Relaxed structures from a DFT study of N on O's site in HfZrO4 (P21)

They can include metastable forms and reference structures, such as a clean host or a free molecule. Learned potentials proposed many of the starting structures, and made any amorphous part.

A periodic cell (Hf16NO63Zr16, charge +4, atomic moments summing to 0.8 μB), relaxed in r2SCAN:
96
Lattice="-0.0046 0 10.5321 10.0993 0 5.2652 -0.0023 10.1551 5.266" pbc="T T T"
O 2.164 0.193 1.908
Zr 1.113 2.666 2.54
Zr 4.176 0.15 2.895
O 2.909 3.174 3.357
O 0.238 1.264 3.852
O 0.186 6.36 3.872
O 5.413 1.32 3.98
O 0.211 3.824 4.071
O 2.91 0.696 4.478
O 7.99 0.657 4.629
O 2.838 5.848 4.555
Hf 3.896 2.541 5.166
Hf 1.21 0.009 5.445
Hf 1.182 5.09 5.44
O 2.226 3.329 5.986
O 7.245 3.269 5.999
O 2.288 8.463 6.058
O 4.875 1.249 6.511
O 10.05 1.308 6.478
O 4.849 6.337 6.484
O 4.859 3.797 6.706
O 7.266 0.712 7.202
O 2.204 0.761 7.162
O 7.201 5.801 7.199
O 2.146 5.898 7.165
N 2.427 9.036 7.291
Zr 1.186 2.571 7.729
Zr 6.23 7.593 7.732
Zr 6.237 2.548 7.773
Zr 0.881 7.434 7.771
Zr 3.875 0.005 8.087
Zr 3.857 5.107 8.073
Zr 8.899 5.108 8.079
O 7.954 3.252 8.633
O 7.894 8.345 8.614
O 2.837 3.359 8.68
O 0.144 1.278 9.072
O 5.216 1.27 9.181
O 0.078 6.26 9.165
O 5.206 6.361 9.171
O 5.236 3.825 9.33
O 0.28 8.843 9.319
O 0.175 3.771 9.374
O 5.067 8.876 9.351
O 2.74 6.046 9.745
O 7.931 0.719 9.834
O 7.893 5.831 9.832
O 2.796 0.795 9.859
Hf 8.893 7.631 10.321
Hf 8.934 2.528 10.373
Hf 3.863 2.575 10.366
Hf 1.032 0.071 10.485
Hf 3.961 7.54 10.556
Hf 6.24 0.017 10.707
Hf 1.174 5.056 10.7
Hf 6.242 5.062 10.696
Hf 6.284 10.142 10.786
O 7.214 8.302 11.233
O 2.269 8.405 11.207
O 2.193 3.26 11.304
O 7.271 3.279 11.252
O 9.915 1.268 11.721
O 9.824 6.333 11.747
O 4.815 1.313 11.804
O 4.88 6.315 11.795
O 9.916 8.886 11.846
O 4.859 3.822 11.922
O 9.928 3.811 11.943
O 4.909 8.867 12.017
O 2.195 5.795 12.418
O 7.159 0.729 12.473
O 7.176 5.724 12.482
Zr 6.238 2.614 12.987
Zr 1.195 7.606 12.983
Zr 6.305 7.598 13.044
Zr 8.874 0.004 13.274
Zr 8.966 10.152 13.34
Zr 3.852 5.04 13.353
Zr 8.834 4.986 13.363
O 7.929 3.199 13.929
O 8.043 8.297 13.853
O 2.861 8.359 13.97
O 5.226 6.337 14.41
O 0.184 8.873 14.533
O 5.216 3.813 14.619
O 5.311 8.876 14.603
O 7.846 5.831 15.115
Hf 4.014 7.564 15.559
Hf 8.905 2.522 15.671
Hf 8.911 7.61 15.672
Hf 6.223 5.043 15.997
O 7.258 8.382 16.509
O 9.93 6.349 16.998
O 9.895 3.841 17.224
O 4.882 8.897 17.218
O 9.947 8.886 17.182
